Relaxed structures from a DFT study of these cases:
- an O vacancy with added S near the interface of amorphous Al2O3 on amorphous InGaZnO4
- an O vacancy near the interface of amorphous Al2O3 on amorphous InGaZnO4

They can include metastable forms and reference structures, such as a clean host or a free molecule. Learned potentials proposed many of the starting structures, and made any amorphous part.

A periodic cell (Al52Ga20In20O157SZn20, charge +1, net moment 1 μB), relaxed in r2SCAN:
270
Lattice="11 0 0 0 11 0 0 0 25.6374" pbc="T T T"
O 7.558 9.499 0.229
Ga 8.279 3.776 0.33
O 0.264 9.933 0.25
In 2.555 3.962 0.512
Zn 6.947 0.275 0.688
Zn 3.539 0.554 0.695
O 5.686 7.199 0.662
Ga 5.674 5.314 1.088
O 8.955 5.345 1.119
In 3.559 7.525 1.079
O 1.375 7.737 1.147
In 9.396 9.102 1.052
O 5.834 3.244 1.184
In 10.936 6.16 1.199
O 3.82 5.4 1.33
O 9.072 2.671 1.606
Zn 10.972 2.905 1.648
O 3.332 9.824 1.601
O 3.073 2.215 1.655
O 0.407 0.985 1.751
Zn 1.455 9.662 1.847
O 0.919 4.473 2.198
O 5.815 0.295 2.359
O 8.778 10.629 2.44
O 9.623 7.567 2.544
Ga 5.78 2.13 2.578
O 6.372 5.561 2.875
Zn 8.432 5.833 2.975
Ga 10.352 0.315 3.08
O 4.277 7.705 3.087
Ga 2.824 2.029 3.447
Zn 8.838 2.892 3.503
O 0.383 9.745 3.501
In 4.257 9.882 3.495
O 1.014 6.715 3.709
O 7.147 2.11 3.821
O 4.576 2.692 3.896
Zn 4.959 4.701 3.972
Ga 1.311 4.872 3.987
Ga 10.718 8.002 3.976
In 7.352 10.922 4.092
O 2.9 0.367 4.171
Zn 2.84 7.122 4.243
O 9.355 4.553 4.266
In 6.01 7.321 4.284
O 1.625 3.007 4.394
O 10.096 1.481 4.479
O 6.008 9.384 4.471
O 3.18 5.198 4.57
O 7.915 6.879 4.972
Zn 1.588 10.201 5.033
O 2.923 8.827 5.118
O 8.749 10.046 5.424
Ga 5.693 2.425 5.495
O 6.143 4.235 5.539
Zn 0.11 2.963 5.677
O 10.645 8.137 5.782
O 6.557 0.882 5.9
O 0.832 4.908 5.911
In 8.257 4.981 5.955
O 5.043 6.816 6.117
In 9.75 0.533 6.428
In 2.777 4.053 6.383
In 8.645 8.222 6.545
O 4.12 2.334 6.59
Zn 0.263 6.532 6.733
O 0.808 10.757 6.729
In 3.84 8.269 6.914
O 9.723 2.609 7.034
Zn 2.716 0.933 7.094
O 1.489 2.54 7.216
Zn 5.63 5.368 7.345
O 4.105 10.38 7.281
O 9.383 6.291 7.378
O 1.717 7.674 7.606
In 6.327 10.773 7.586
O 7.023 8.774 7.74
O 7.42 4.406 7.786
Ga 0.798 9.291 7.878
O 8.412 0.383 8.072
O 3.968 4.511 8.054
In 8.073 2.521 8.473
Ga 4.391 2.7 8.547
O 6.058 1.861 8.584
O 10.108 9.036 8.627
In 0.214 3.023 8.814
Zn 8.537 5.478 9.01
O 4.158 8.297 9.028
O 3.319 1.148 9.123
O 5.92 6.094 9.234
Ga 3.855 10.201 9.184
O 1.933 9.756 9.344
O 10.939 1.11 9.601
Zn 2.236 7.609 9.566
In 6.29 8.125 9.598
O 9.396 3.754 9.671
O 5.703 10.319 9.714
In 9.366 10.846 9.882
Zn 1.648 0.506 10.141
O 1.591 3.858 10.133
Ga 9.975 7.874 10.134
O 8.309 7.04 10.193
Ga 4.666 5.281 10.281
Zn 6.132 1.158 10.416
O 4.509 3.421 10.369
O 0.486 6.915 10.376
O 8.07 1.401 10.524
O 3.187 6.407 10.761
Ga 2.892 2.994 11.214
O 9.727 9.348 11.286
In 1.274 5.394 11.626
O 2.185 1.394 11.731
In 9.12 2.705 11.716
O 3.43 9.38 11.838
Zn 7.502 6.272 11.893
O 5.929 8.438 11.922
O 5.441 5.909 11.969
Ga 4.234 7.518 11.95
O 5.297 1.171 12.074
O 10.727 3.845 12.335
O 8.246 4.573 12.382
Zn 5.095 10.299 12.387
O 2.835 4.226 12.559
O 10.179 1.095 12.772
Ga 0.997 1.244 13.107
Ga 9.791 8.931 13.079
O 8.351 7.671 13.198
Ga 2.333 9.155 13.335
Zn 4.358 4.923 13.428
O 0.57 8.318 13.375
Ga 5.969 2.073 13.493
O 3.28 7.359 13.495
O 0.617 5.641 13.64
O 7.833 2.201 13.655
Ga 6.726 8.321 13.738
O 5.949 3.879 13.846
Al 7.769 4.101 14.045
O 6.401 10.085 14.007
O 1.558 10.757 13.979
Al 0.023 4.08 14.185
O 0.974 2.592 14.309
Al 0.662 7.046 14.611
O 9.489 9.934 14.576
In 9.315 1.066 14.77
O 9.38 3.862 14.878
O 7.44 5.606 15.039
S 4.724 1.251 15.123
O 3.136 9.236 15.12
O 5.734 7.591 15.224
O 4.106 5.694 15.339
Al 3.654 7.517 15.324
O 10.211 7.251 15.565
Al 6.276 10.772 15.617
O 1.962 6.834 15.731
Al 1.981 10.441 15.727
Al 5.808 5.755 15.841
O 2.942 3.483 15.917
Al 8.667 6.49 16.018
Al 9.838 8.981 16.045
Al 1.318 2.562 16.109
O 0.578 4.331 16.066
Al 2.362 5.126 16.108
O 7.828 0.345 16.212
O 2.118 1.034 16.384
O 10.475 1.924 16.426
O 8.2 8.238 16.367
O 0.462 9.662 16.397
Al 4.444 2.952 16.587
Al 9.733 3.591 16.706
O 5.714 4.16 16.776
O 5.574 9.695 16.808
Al 6.548 8.199 16.994
O 8.006 2.841 17.249
O 8.891 5.182 17.209
O 3.942 7.667 17.307
O 6.617 6.399 17.411
Al 7.245 4.379 17.648
O 2.725 10.183 17.68
Al 7.845 1.179 17.786
Al 4.192 9.32 17.846
O 2.466 5.26 17.878
O 4.202 2.058 18.05
O 1.459 2.632 18.102
Al 0.957 9.602 18.119
Al 2.559 1.091 18.204
Al 2.725 6.911 18.38
O 10.242 3.53 18.525
O 6.422 0.557 18.645
O 1.356 7.968 18.597
O 10.172 9.119 18.608
Al 10.839 1.83 18.725
Al 1.123 4.345 18.695
O 9.286 0.838 18.759
O 6.765 8.514 18.759
O 0.852 0.241 18.854
O 0.077 5.767 18.913
Al 7.192 6.802 19.208
Al 9.424 5.065 19.265
Al 10.67 7.46 19.317
O 7.447 4.76 19.363
O 8.923 6.85 19.39
Al 5.072 1.531 19.529
O 4.535 9.351 19.635
Al 9.446 10.332 19.684
Al 6.354 9.989 19.819
O 3.285 0.875 19.933
O 3.449 6.754 19.982
O 1.855 4.273 20.381
O 5.928 6.399 20.386
O 0.416 1.944 20.493
O 5.974 2.812 20.487
O 7.96 10.232 20.54
Al 0.96 0.22 20.752
Al 6.13 4.632 20.825
Al 4.834 7.779 20.77
O 5.536 0.362 20.902
O 2.024 9.758 20.858
O 9.764 4.712 20.982
O 0.088 7.483 21.04
Al 3.723 10.448 20.985
Al 2.937 5.496 21.101
O 10.417 10.41 21.109
Al 1.284 3.023 21.518
O 6.19 8.796 21.471
O 4.361 4.58 21.657
Al 6.585 1.666 21.849
Al 1.636 8.192 21.802
Al 0.047 5.795 21.859
O 3.605 8.303 22.018
O 1.823 6.314 22.196
Al 7.572 9.639 22.162
O 8.249 2.357 22.275
O 7.169 4.872 22.326
Al 8.848 4.211 22.423
O 2.68 2.472 22.521
O 0.99 0.487 22.559
O 0.446 4.016 22.676
O 3.847 10.945 22.786
Al 4.128 3.383 22.943
Al 10.587 10.265 22.898
O 6.962 0.119 23.031
O 9.042 9.098 23.009
O 9.765 5.954 23.122
O 5.594 2.411 23.15
Al 2.458 0.874 23.334
O 0.745 8.881 23.296
O 5.003 6.463 23.592
Al 4.128 7.936 23.647
Al 6.557 5.783 23.727
Al 9.259 7.482 23.784
Al 5.328 10.848 23.77
Al 8.696 1.747 23.896
O 9.986 0.553 24.209
O 9.301 3.562 24.226
O 7.559 7.187 24.206
O 5.342 9.142 24.27
Al 0.083 3.967 24.364
O 4.045 3.497 24.706
O 2.808 8.064 24.774
O 2.136 0.553 24.991
Al 5.698 2.661 25.039
Al 1.026 8.411 25.03
O 6.678 4.63 25.111
O 7.487 1.973 25.197
O 0.979 5.18 25.245
O 10.251 7.68 25.246
Al 6.542 8.242 25.218
O 5.183 0.831 25.254
O 0.578 2.6 25.358
Al 0.432 0.765 25.519

A periodic cell (Al52Ga20In20O157SZn20), relaxed in r2SCAN:
270
Lattice="11 0 0 0 11 0 0 0 25.6374" pbc="T T T"
Ga 8.288 3.75 0.331
O 7.607 9.496 0.258
O 0.31 9.933 0.261
In 2.579 3.961 0.488
Zn 6.914 0.266 0.614
Zn 3.613 0.533 0.692
O 5.732 7.176 0.659
Ga 5.71 5.298 1.112
O 8.979 5.33 1.082
In 3.599 7.508 1.084
O 1.411 7.719 1.135
In 9.443 9.104 1.112
O 5.918 3.245 1.196
In 10.96 6.151 1.158
O 3.854 5.39 1.319
O 3.398 9.758 1.533
O 3.125 2.222 1.595
O 9.068 2.655 1.621
Zn 10.967 2.896 1.653
O 0.436 0.986 1.76
Zn 1.53 9.643 1.843
O 5.721 0.307 2.187
O 0.928 4.472 2.167
Ga 5.855 2.083 2.572
O 9.708 7.515 2.559
O 8.888 10.523 2.614
O 6.432 5.548 2.898
Zn 8.491 5.777 2.953
Ga 10.466 0.294 3.15
O 4.381 7.7 3.093
Ga 2.915 2.001 3.382
In 4.439 9.883 3.383
Zn 8.851 2.802 3.536
O 0.503 9.711 3.514
O 1.155 6.714 3.714
O 7.177 1.944 3.864
O 4.65 2.655 3.882
Ga 1.397 4.855 3.933
O 3.007 0.306 4.016
Zn 5.063 4.658 4.044
Ga 10.829 7.965 3.975
O 9.309 4.503 4.248
O 1.709 2.967 4.316
Zn 2.965 7.126 4.293
In 6.119 7.317 4.304
O 6.2 9.383 4.348
In 7.609 10.886 4.371
O 10.099 1.452 4.507
O 3.256 5.177 4.546
Zn 1.763 10.198 4.996
O 7.999 6.905 5.059
O 3.118 8.839 5.161
Ga 5.737 2.299 5.51
Zn 0.086 2.83 5.572
O 6.22 4.104 5.564
O 0.82 4.791 5.804
O 10.755 8.074 5.778
O 8.927 10.101 5.79
O 6.559 0.765 6.042
In 8.255 4.961 5.96
O 5.191 6.777 6.16
In 2.778 3.913 6.252
O 4.118 2.21 6.539
Zn 0.322 6.415 6.64
In 8.768 8.196 6.702
O 1.01 10.653 6.716
In 4.003 8.257 6.946
In 9.949 0.435 6.993
O 1.45 2.436 7.079
O 9.676 2.572 7.067
Zn 2.746 0.841 7.228
O 9.478 6.203 7.356
Zn 5.64 5.362 7.492
O 1.861 7.48 7.523
O 4.124 10.332 7.576
Ga 0.926 9.091 7.733
O 7.441 4.463 7.834
O 3.927 4.49 7.9
O 7.03 8.732 7.873
In 6.327 10.777 7.855
O 8.358 0.362 8.441
Ga 4.391 2.756 8.438
O 10.221 8.868 8.417
In 8.037 2.564 8.526
O 6.025 1.866 8.579
In 0.236 3.026 8.68
Zn 8.658 5.495 9.01
O 10.882 0.953 9.112
O 4.219 8.04 9.052
O 3.193 1.466 9.21
O 1.916 9.655 9.27
Zn 2.282 7.183 9.42
O 5.983 5.914 9.479
Ga 3.8 9.833 9.458
O 9.512 3.812 9.658
In 6.365 7.945 9.677
Zn 1.531 0.427 9.914
Ga 10.161 7.964 10.041
O 5.571 10.33 9.958
O 1.571 3.718 10.069
O 8.52 7.047 10.219
O 4.656 3.352 10.329
In 9.344 0.271 10.378
O 0.562 6.859 10.403
Zn 5.967 1.586 10.536
O 7.916 1.815 10.639
Ga 4.837 5.147 10.672
O 3.166 6.208 10.82
Ga 2.942 2.675 10.925
O 9.823 9.426 11.217
O 3.363 9.314 11.54
O 2.091 1.145 11.586
In 1.371 5.138 11.649
In 9.194 3.108 11.728
O 5.826 8.226 11.772
Zn 8.346 6.285 12.018
Ga 4.107 7.365 12.023
Zn 5.145 10.249 11.988
O 5.14 1.177 12.176
O 10.239 1.244 12.155
O 2.856 3.771 12.412
O 7.845 4.567 12.383
O 5.122 5.806 12.387
O 10.574 4.468 12.505
Ga 2.137 9.223 12.948
Ga 0.937 1.282 12.97
Ga 9.783 9.045 13.031
O 8.346 7.847 13.167
O 0.475 8.243 13.245
O 3.079 7.694 13.518
Ga 6.577 8.194 13.522
Ga 5.981 1.857 13.62
O 7.84 2.142 13.587
Zn 4.142 4.545 13.59
O 6.075 9.961 13.78
O 1.568 10.715 13.878
O 1.424 5.364 14.013
O 5.798 3.649 14.067
Al 7.549 4.074 14.061
O 0.567 2.48 14.293
Al 10.875 4.354 14.293
Al 0.727 6.945 14.444
O 9.612 10.241 14.377
In 9.31 1.347 14.837
O 10.152 6.282 14.818
O 9.222 3.722 14.919
O 7.304 5.647 14.996
O 5.586 7.68 15.021
O 3.453 9.498 15.239
Al 5.131 10.077 15.246
O 4.001 5.791 15.299
Al 3.557 7.603 15.329
S 5.421 1.233 15.635
O 2.906 3.499 15.745
Al 1.98 10.472 15.669
Al 8.729 6.388 15.812
O 1.834 7.101 15.78
Al 2.251 5.201 15.853
Al 5.728 5.971 15.889
Al 1.268 2.557 16.068
O 0.466 4.264 16.12
Al 9.622 9.697 16.109
O 8.565 8.193 16.227
O 2.171 1.063 16.296
O 0.427 9.758 16.356
O 8.466 10.968 16.523
O 10.497 1.914 16.58
Al 4.405 3.071 16.567
Al 9.725 3.587 16.748
O 5.646 4.348 16.851
O 5.647 9.563 16.851
O 8.812 5.16 17.144
Al 6.994 8.457 17.104
O 7.973 2.738 17.218
O 3.867 7.658 17.258
O 6.639 6.705 17.352
Al 7.238 4.283 17.618
O 2.406 5.271 17.691
O 2.762 10.199 17.682
Al 7.907 1.064 17.801
Al 4.208 9.253 17.872
O 4.176 2.186 18.057
O 1.476 2.645 18.061
Al 0.947 9.636 18.094
Al 2.582 1.117 18.17
Al 2.654 6.891 18.293
O 10.229 3.562 18.544
Al 1.128 4.369 18.6
O 1.335 8.005 18.573
O 6.437 0.543 18.651
Al 10.847 1.849 18.702
O 10.178 9.198 18.655
O 0.885 0.269 18.831
O 7.071 8.674 18.842
O 9.288 0.93 18.925
O 0.088 5.799 18.869
Al 7.224 6.844 19.155
O 7.433 4.797 19.299
Al 9.442 5.09 19.26
Al 10.674 7.501 19.299
O 8.95 6.852 19.372
Al 5.095 1.567 19.488
O 4.618 9.328 19.628
Al 9.453 10.385 19.758
O 3.334 0.878 19.883
O 3.44 6.766 19.898
Al 6.415 10.051 19.873
O 1.875 4.295 20.306
O 5.951 6.45 20.328
O 0.471 1.954 20.477
O 6.01 2.837 20.453
Al 0.996 0.233 20.744
O 7.985 10.368 20.659
Al 6.147 4.666 20.781
Al 4.848 7.794 20.756
O 2.076 9.773 20.847
O 5.541 0.4 20.905
O 9.773 4.738 20.975
Al 2.948 5.519 21.031
O 0.105 7.499 21.024
Al 3.764 10.482 20.959
O 10.476 10.399 21.137
Al 1.331 3.055 21.473
O 6.22 8.824 21.487
O 4.38 4.617 21.602
Al 6.614 1.69 21.829
Al 0.065 5.813 21.845
Al 1.662 8.201 21.785
O 3.628 8.272 22.009
O 1.844 6.315 22.155
Al 7.594 9.657 22.216
O 8.278 2.367 22.262
O 7.194 4.902 22.288
Al 8.865 4.213 22.409
O 2.725 2.496 22.488
O 1.035 0.499 22.558
O 0.48 4.024 22.646
O 3.863 10.942 22.767
Al 4.163 3.431 22.912
Al 10.635 10.276 22.915
O 9.074 9.109 23.035
O 6.973 0.14 23.058
O 5.637 2.479 23.113
O 9.801 5.969 23.123
Al 2.497 0.903 23.329
O 0.782 8.88 23.295
O 5.037 6.452 23.575
Al 4.16 7.92 23.641
Al 6.592 5.783 23.718
Al 5.338 10.837 23.746
Al 9.292 7.491 23.796
Al 8.73 1.75 23.881
O 10.022 0.558 24.209
O 9.33 3.563 24.204
O 7.589 7.189 24.207
Al 0.112 3.961 24.337
O 5.377 9.135 24.276
O 4.076 3.528 24.679
O 2.842 8.04 24.763
O 2.18 0.57 24.988
Al 5.732 2.697 25.008
Al 1.067 8.409 25.031
O 6.698 4.612 25.084
O 5.192 0.868 25.179
O 7.517 1.974 25.175
O 1.012 5.177 25.21
Al 6.583 8.241 25.235
O 10.277 7.693 25.259
O 0.592 2.603 25.356
Al 0.478 0.767 25.531

A periodic cell (Al52Ga20In20O157SZn20, charge +1, net moment 1 μB), relaxed in r2SCAN:
270
Lattice="11 0 0 0 11 0 0 0 25.6374" pbc="T T T"
O 7.58 9.499 0.247
Ga 8.317 3.77 0.319
O 0.293 9.935 0.266
In 2.583 3.975 0.491
Zn 6.959 0.277 0.699
Zn 3.552 0.557 0.688
O 5.715 7.199 0.689
Ga 5.702 5.314 1.095
O 8.967 5.352 1.108
In 3.584 7.521 1.103
In 9.417 9.111 1.068
O 5.84 3.254 1.192
In 10.944 6.165 1.176
O 1.399 7.733 1.171
O 3.847 5.394 1.353
O 3.092 2.229 1.638
O 9.101 2.686 1.625
Zn 0.003 2.923 1.649
O 3.343 9.83 1.605
O 0.421 0.998 1.759
Zn 1.468 9.657 1.867
O 0.92 4.514 2.199
O 5.824 0.306 2.375
O 8.775 10.636 2.465
Ga 5.774 2.139 2.581
O 9.625 7.573 2.569
O 6.389 5.577 2.894
Zn 8.44 5.843 2.954
Ga 10.349 0.341 3.078
O 4.275 7.715 3.119
Ga 2.825 2.052 3.424
Zn 8.818 2.911 3.504
O 0.374 9.761 3.509
In 4.269 9.904 3.491
O 7.129 2.127 3.847
O 1.017 6.754 3.779
O 4.57 2.718 3.896
Zn 4.944 4.727 3.961
Ga 1.318 4.905 3.982
Ga 10.703 8.028 4.01
In 7.349 10.94 4.13
O 2.908 0.394 4.152
O 9.321 4.576 4.273
Zn 2.842 7.163 4.298
In 6.013 7.342 4.308
O 1.621 3.032 4.353
O 10.07 1.489 4.49
O 6.002 9.406 4.491
O 3.175 5.225 4.595
O 7.904 6.936 5.039
Zn 1.59 10.258 5.014
O 2.936 8.888 5.144
Ga 5.694 2.445 5.489
O 8.727 10.064 5.478
Zn 0.074 2.955 5.607
O 6.114 4.265 5.551
O 10.635 8.174 5.826
O 6.541 0.905 5.944
O 0.802 4.888 5.906
In 8.22 5.015 5.956
O 5.044 6.864 6.153
In 2.749 4.042 6.371
In 9.719 0.551 6.472
O 4.11 2.335 6.591
In 8.62 8.266 6.627
Zn 0.241 6.519 6.706
O 0.772 10.767 6.704
In 3.845 8.331 6.935
O 9.682 2.628 7.023
Zn 2.684 0.925 7.115
O 1.454 2.49 7.118
Zn 5.593 5.385 7.357
O 9.368 6.308 7.381
O 4.085 10.443 7.387
O 1.714 7.655 7.569
In 6.261 10.865 7.687
O 7.392 4.43 7.796
O 6.969 8.871 7.83
Ga 0.724 9.242 7.766
O 8.358 0.426 8.128
O 3.932 4.518 8.056
In 8.036 2.559 8.502
Ga 4.357 2.704 8.512
O 6.024 1.876 8.636
O 10.036 9.029 8.552
In 0.173 2.99 8.703
Zn 8.538 5.495 8.998
O 4.134 8.329 9.039
O 3.223 1.22 9.201
O 5.866 6.071 9.273
O 1.845 9.744 9.265
Ga 3.772 10.218 9.296
O 10.833 1.112 9.543
Zn 2.192 7.639 9.529
O 9.42 3.802 9.639
In 6.226 8.107 9.611
O 1.64 3.747 9.936
O 5.556 10.461 9.959
In 9.238 10.921 9.964
Zn 1.488 0.438 10.108
Ga 9.939 7.892 10.059
O 8.274 7.058 10.16
Ga 4.597 5.231 10.274
O 0.442 6.911 10.317
O 4.528 3.361 10.351
Zn 6.038 1.437 10.587
O 8.014 1.545 10.595
O 3.096 6.378 10.723
Ga 2.857 2.798 11.056
O 9.734 9.364 11.241
In 1.256 5.261 11.387
O 3.315 9.365 11.614
O 2.084 1.264 11.718
In 9.18 2.904 11.697
Zn 7.443 6.233 11.814
O 5.829 8.33 11.775
Ga 4.142 7.444 11.947
O 5.268 5.834 12.008
Zn 5.04 10.335 12.084
O 5.203 1.308 12.296
O 10.798 4.077 12.27
O 2.747 4.068 12.38
O 8.036 4.554 12.369
O 10.151 1.221 12.798
Ga 9.708 8.86 13.022
Ga 2.141 9.126 13.033
O 8.247 7.691 13.101
Ga 0.966 1.187 13.159
Zn 4.206 4.699 13.326
O 0.48 8.136 13.256
O 3.148 7.603 13.505
Ga 6.592 8.255 13.6
O 7.795 2.302 13.711
Ga 5.956 2.096 13.762
O 6.027 9.969 13.849
Al 0.063 3.985 13.992
O 1.621 10.625 13.972
O 5.883 4.011 14.144
Al 7.84 4.138 14.071
O 1.106 5.38 14.171
O 0.995 2.543 14.363
O 9.61 9.963 14.462
Al 0.686 7.004 14.644
In 9.226 1.097 14.791
O 9.507 3.877 14.844
O 5.619 7.386 14.932
O 7.526 5.58 15.136
O 3.921 5.655 15.119
Al 3.695 7.507 15.327
O 3.555 9.436 15.256
Al 5.168 10.215 15.337
Al 5.721 5.509 15.376
O 10.178 7.226 15.492
S 5.41 1.37 15.778
Al 2.186 5.131 15.77
O 1.967 7.02 15.839
Al 2.088 10.387 15.756
O 2.938 3.472 15.861
Al 9.941 9.004 15.913
O 7.831 0.375 16.178
Al 1.357 2.504 16.154
Al 8.604 6.568 16.199
O 2.265 0.996 16.345
O 8.327 8.414 16.338
O 10.5 1.894 16.449
O 0.561 9.611 16.374
O 0.622 4.264 16.483
Al 9.792 3.598 16.721
O 5.588 4.533 16.932
O 5.613 9.538 16.895
O 7.955 2.936 17.215
Al 4.006 3.763 17.22
O 9.011 5.187 17.259
O 3.989 7.568 17.293
Al 6.879 8.402 17.255
O 7.012 6.621 17.484
Al 7.26 4.54 17.617
Al 7.79 1.229 17.73
O 2.788 10.131 17.702
O 2.734 5.09 17.763
Al 4.206 9.178 17.931
O 1.499 2.523 18.107
Al 1 9.551 18.135
Al 2.618 1.064 18.213
O 4.165 2.36 18.223
Al 2.772 6.796 18.321
Al 1.106 4.28 18.471
O 10.256 3.469 18.572
O 1.451 7.921 18.595
O 6.401 0.593 18.68
O 9.261 0.8 18.715
Al 10.838 1.766 18.712
O 10.257 9.092 18.669
O 0.892 0.194 18.844
O 0.196 5.748 18.864
O 7.036 8.652 18.966
Al 9.511 5.036 19.256
Al 7.35 6.843 19.309
Al 10.779 7.432 19.336
O 7.489 4.804 19.371
O 9.068 6.823 19.476
Al 5.102 1.595 19.555
O 4.624 9.304 19.679
Al 9.441 10.315 19.693
O 3.376 0.808 19.879
O 3.518 6.708 19.937
Al 6.406 10.089 19.917
O 1.899 4.241 20.274
O 6.02 6.448 20.42
O 0.446 1.888 20.486
O 6.047 2.833 20.52
Al 0.977 0.173 20.749
O 7.997 10.394 20.662
Al 6.202 4.652 20.82
Al 4.894 7.775 20.811
O 2.081 9.738 20.867
O 5.553 0.404 20.962
O 9.83 4.696 20.986
Al 2.969 5.452 21.039
Al 3.771 10.436 21
O 0.177 7.454 21.056
O 10.45 10.355 21.109
Al 1.324 3.024 21.44
O 4.412 4.585 21.634
O 6.229 8.844 21.553
Al 1.701 8.16 21.817
Al 6.635 1.683 21.868
Al 0.114 5.77 21.865
O 3.644 8.266 22.036
O 1.897 6.261 22.184
Al 7.619 9.677 22.231
O 8.296 2.358 22.289
O 7.231 4.881 22.332
Al 8.9 4.194 22.418
O 2.726 2.453 22.464
O 1.021 0.448 22.559
O 0.514 3.987 22.658
O 3.871 10.926 22.805
Al 4.16 3.386 22.918
Al 10.631 10.241 22.9
O 9.089 9.091 23.042
O 7.009 0.147 23.11
O 9.836 5.943 23.136
O 5.632 2.428 23.163
Al 2.482 0.876 23.32
O 0.789 8.851 23.309
O 5.058 6.463 23.619
Al 6.608 5.777 23.735
Al 4.166 7.924 23.672
Al 9.307 7.466 23.795
Al 5.354 10.847 23.79
Al 8.714 1.724 23.906
O 10.019 0.547 24.22
O 9.343 3.555 24.228
O 7.607 7.179 24.232
Al 0.126 3.961 24.343
O 5.364 9.142 24.304
O 4.06 3.504 24.687
O 2.842 8.046 24.797
O 2.157 0.564 24.982
Al 5.721 2.676 25.039
Al 1.062 8.408 25.046
O 6.706 4.622 25.118
O 7.518 1.985 25.219
O 1.008 5.182 25.233
Al 6.573 8.233 25.233
O 5.205 0.842 25.268
O 10.282 7.682 25.268
O 0.61 2.608 25.367
Al 0.456 0.77 25.519
